Relaxed surfaces of CdHg2SeTe2 (Imm2)

Miller indices refer to the conventional cell with roughly a = 4.5 Å, b = 13.6 Å, c = 6.4 Å. A slab's termination, or an adsorbate's site, needn't be the most stable one. Unless it was free, the lattice is the bulk crystal's, which may come from another functional.

A (010) slab (2 Cd, 4 Hg, 2 Se and 4 Te atoms), relaxed in r2SCAN:
12
Lattice="4.5527 0 0 0 6.4214 0 0 0 25.692" pbc="T T F"
Te 2.276 1.547 6.971
Hg 0 0.264 7.887
Cd 2.276 3.199 9.252
Se 0 4.622 9.523
Te 2.276 1.466 11.575
Hg 0 6.201 11.777
Hg 2.276 2.991 13.915
Te 0 4.677 14.117
Se 2.276 1.411 16.169
Cd 0 6.41 16.44
Hg 2.276 3.475 17.806
Te 0 4.758 18.721

A (132) slab (5 Cd, 10 Hg, 5 Se and 10 Te atoms), relaxed in r2SCAN with the first 6 atoms held:
30
Lattice="7.8783 0 0 -0.014 11.1419 0 0 0 23.6659" pbc="T T F"
Hg 6.545 3.802 11.736
Te 6.565 0.974 11.815
Te 1.363 4.688 11.847
Hg 1.436 7.516 11.822
Se 3.973 8.425 11.803
Cd 3.897 11.107 11.93
Te 1.34 4.568 7.006
Te 4.148 8.28 7.064
Se 6.599 1.069 7.194
Hg 1.7 7.21 7.782
Hg 4.404 10.906 7.853
Cd 6.806 3.551 7.975
Hg 7.836 0.141 9.328
Hg 2.589 3.846 9.399
Te 2.646 0.997 9.609
Se 5.176 4.759 9.601
Cd 5.177 7.446 9.573
Te 7.852 8.442 9.567
Te 5.189 4.77 14.032
Se 2.602 0.965 14.053
Te 7.865 8.465 14.076
Cd 2.593 3.631 14.235
Hg 5.126 7.636 14.156
Hg 7.85 0.177 14.258
Hg 7.007 3.619 15.76
Cd 1.678 7.083 15.785
Hg 4.249 11.038 15.791
Se 1.459 4.58 16.428
Te 4.003 8.384 16.606
Te 6.658 1.008 16.652

A (100) slab (5 Cd, 10 Hg, 5 Se and 10 Te atoms), relaxed in r2SCAN:
30
Lattice="6.4214 0 0 0 13.6494 0 0 0 23.4854" pbc="T T F"
Te 4.758 2.233 6.912
Te 4.758 11.416 6.912
Se 4.66 6.825 7.164
Hg 5.916 4.617 7.733
Hg 5.916 9.032 7.733
Cd 6.141 0 7.853
Hg 3.289 2.213 9.297
Hg 3.289 11.436 9.297
Se 1.691 0 9.535
Te 1.666 4.557 9.475
Cd 3.395 6.825 9.488
Te 1.666 9.093 9.475
Cd 0.201 0 11.743
Te 4.809 2.214 11.743
Hg 6.385 4.568 11.743
Se 4.852 6.825 11.743
Hg 6.385 9.081 11.743
Te 4.809 11.435 11.743
Se 1.691 0 13.95
Te 1.666 4.557 14.011
Cd 3.395 6.825 13.997
Te 1.666 9.093 14.011
Hg 3.289 2.213 14.188
Hg 3.289 11.436 14.188
Cd 6.141 0 15.633
Hg 5.916 4.617 15.752
Hg 5.916 9.032 15.752
Se 4.66 6.825 16.322
Te 4.758 2.233 16.573
Te 4.758 11.416 16.573

A (130) slab (10 Cd, 20 Hg, 10 Se and 20 Te atoms), relaxed in r2SCAN:
60
Lattice="6.4214 0 0 0 19.3093 0 0 0 30.5925" pbc="T T F"
Hg 6.348 16.154 8.52
Te 4.539 5.004 8.688
Te 1.775 7.882 8.721
Hg 6.337 9.731 8.684
Te 1.75 14.26 8.679
Cd 6.37 3.099 8.81
Te 4.532 18.049 8.755
Se 1.698 1.365 8.974
Se 4.544 11.392 8.955
Hg 3.112 3.209 10.427
Hg 6.333 6.46 10.411
Hg 6.324 12.91 10.412
Hg 3.128 16.152 10.381
Cd 3.246 9.6 10.521
Cd 0.039 19.256 10.557
Te 4.769 1.631 12.113
Te 1.526 4.858 12.122
Se 4.769 8.005 12.052
Te 1.511 11.227 12.07
Te 4.758 14.564 12.091
Se 1.512 17.608 12.059
Hg 6.254 9.576 13.648
Hg 3.035 19.222 13.556
Cd 3.324 6.44 13.666
Hg 3.114 12.899 13.688
Cd 0.096 16.075 13.736
Hg 6.325 3.283 13.834
Te 1.561 1.583 15.339
Se 4.741 4.866 15.315
Te 1.556 8.009 15.262
Te 4.767 11.294 15.33
Se 1.53 14.437 15.278
Te 4.771 17.72 15.253
Hg 3.114 16.02 16.759
Cd 3.307 3.228 16.856
Hg 6.325 6.404 16.905
Hg 3.043 9.727 16.944
Cd 0.114 12.863 16.927
Hg 6.245 0.081 17.037
Se 4.722 1.695 18.534
Te 1.547 4.739 18.501
Te 4.722 8.076 18.523
Se 1.558 11.298 18.541
Te 4.736 14.445 18.471
Te 1.558 17.672 18.48
Cd 3.25 0.047 20.035
Cd 0.035 9.704 20.071
Hg 6.338 3.151 20.211
Hg 3.113 6.394 20.181
Hg 3.122 12.843 20.182
Hg 6.323 16.094 20.166
Se 1.333 7.911 21.637
Se 4.909 17.938 21.619
Te 1.322 1.254 21.837
Cd 3.16 16.204 21.783
Te 4.961 5.043 21.913
Hg 3.126 9.573 21.909
Te 4.985 11.421 21.871
Te 1.329 14.3 21.905
Hg 3.137 3.149 22.073
